Relaxed structures from a DFT study of F on O's site next to interstitial F in HfO2 (P21/c); on the O site with 3 Hf at a mean 2.08 Å

They can include metastable forms, forms that only their symmetry keeps from distorting, and reference structures, such as a clean host or a free molecule. Many lattices were held, and may come from another functional. Learned potentials proposed many of the starting structures, and made any amorphous part.

A supercell with the defect (2 F, 48 Hf and 95 O atoms, charge +1, net moment 1 μB), relaxed in HSE06:
145
Lattice="-4.2489 10.3633 -5.2169 4.2489 10.3633 5.2169 11.0918 -5.1816 -5.2374" pbc="T T T"
Hf 7.731 5.329 -8.938
O 6.171 6.503 -7.956
O 6.67 3.863 -7.754
O 6.668 9.024 -7.743
O 8.473 0.869 -7.044
O 8.457 5.994 -7.022
O 3.363 6.056 -7.035
O 8.475 11.231 -7.03
Hf 5.079 4.975 -6.761
Hf 5.096 10.139 -6.758
Hf 7.307 2.377 -6.317
Hf 7.317 7.54 -6.328
Hf 2.188 7.562 -6.309
O -1.142 8.569 -6.069
O 9.042 8.625 -6.059
O 9.029 -1.715 -6.031
O 9.037 3.442 -6.045
O 3.903 3.468 -6.014
O 3.908 8.639 -6.033
O 5.747 1.258 -5.35
O 10.873 -3.883 -5.321
O 10.853 1.25 -5.35
O 0.637 6.432 -5.332
O 5.739 6.436 -5.343
O 10.863 6.433 -5.344
O 0.593 11.648 -5.339
O 5.732 11.618 -5.344
O 10.856 11.617 -5.346
O 6.218 3.923 -5.12
O 1.103 9.129 -5.114
O 6.223 9.102 -5.131
O 8.054 1.719 -4.437
O 2.937 6.894 -4.422
O 8.048 6.905 -4.434
O 2.917 12.091 -4.425
O 8.037 12.079 -4.438
Hf 9.769 2.806 -4.151
Hf 4.657 7.983 -4.156
Hf 9.765 7.989 -4.152
Hf 4.646 13.172 -4.152
Hf 9.743 13.16 -4.157
Hf 9.768 -2.383 -4.143
Hf 4.674 2.805 -4.14
Hf -0.453 7.981 -4.148
Hf -0.362 13.253 -4.08
F -2.353 12.431 -3.993
Hf 6.891 0.217 -3.709
Hf 12 0.221 -3.704
Hf 1.769 5.399 -3.7
Hf 6.877 5.4 -3.705
Hf 11.989 5.394 -3.703
Hf 1.749 10.581 -3.702
Hf 6.868 10.575 -3.713
Hf 11.98 10.584 -3.712
Hf 6.869 15.769 -3.707
O 8.596 -0.878 -3.418
O 3.456 4.269 -3.382
O 8.59 4.31 -3.429
O -1.617 9.512 -3.422
O 3.469 9.494 -3.433
O 8.592 9.496 -3.431
O 3.485 14.685 -3.418
O 8.583 14.668 -3.417
O 5.361 1.33 -2.743
O 10.43 1.336 -2.74
O 0.197 6.509 -2.731
O 5.295 6.502 -2.728
O 10.429 6.52 -2.737
O 0.178 11.719 -2.726
O 5.3 11.7 -2.739
O 10.419 11.709 -2.737
O 5.309 16.892 -2.731
O 5.75 -1.31 -2.487
O 0.66 3.828 -2.498
O 5.777 3.845 -2.496
O 10.9 3.853 -2.514
O 0.67 9.029 -2.502
O 5.779 9.02 -2.524
O 10.897 9.036 -2.507
O 0.701 14.222 -2.491
O 5.786 14.213 -2.505
O 2.766 1.31 -2.277
O 7.635 0.869 -1.816
O 2.49 6.031 -1.801
O 7.62 6.059 -1.827
O 12.743 6.063 -1.824
O 2.49 11.231 -1.816
O 7.611 11.245 -1.831
O 2.498 16.401 -1.802
Hf 4.202 10.138 -1.563
Hf 4.205 -0.21 -1.542
Hf -0.912 4.981 -1.527
Hf 4.204 4.954 -1.521
Hf 9.335 4.971 -1.541
Hf -0.896 10.142 -1.515
Hf 9.328 10.153 -1.541
Hf -0.895 15.347 -1.51
Hf 4.222 15.331 -1.531
Hf 1.279 2.443 -1.098
Hf 6.456 2.362 -1.104
Hf 11.543 2.378 -1.1
Hf 6.436 7.549 -1.106
Hf 1.318 7.558 -1.089
Hf 11.553 7.563 -1.095
Hf 1.331 12.734 -1.069
Hf 6.438 12.753 -1.118
Hf 1.339 17.925 -1.087
O 8.156 3.465 -0.816
O 13.259 3.465 -0.828
O 3.037 8.637 -0.816
O 8.14 8.665 -0.802
O 3.055 13.817 -0.801
O 3.009 3.445 -0.697
F 2.114 0.494 -0.424
O 4.871 6.436 -0.12
O 9.985 6.445 -0.127
O 4.881 11.612 -0.13
O 0.261 3.926 0.092
O 5.362 3.941 0.119
O 10.461 3.929 0.1
O 0.243 9.104 0.116
O 5.335 9.09 0.072
O 10.459 9.107 0.11
O 0.246 14.287 0.119
O 5.359 14.277 0.114
O 0.198 19.448 0.113
O 2.056 6.924 0.805
O 7.183 6.911 0.786
O 12.3 6.9 0.786
O 7.229 12.022 0.757
O 2.083 12.076 0.802
O 2.063 17.285 0.807
Hf 3.774 7.979 1.072
Hf 8.89 8.004 1.078
Hf 3.781 13.174 1.075
Hf 5.951 10.544 1.434
Hf 6.029 5.427 1.527
O 2.687 4.404 1.801
O 2.635 9.503 1.813
O 7.673 9.479 1.832
O 2.618 14.683 1.798
O 4.459 6.547 2.502
O 4.485 11.68 2.516
O 4.957 9.065 2.721
Hf 3.355 10.15 3.701
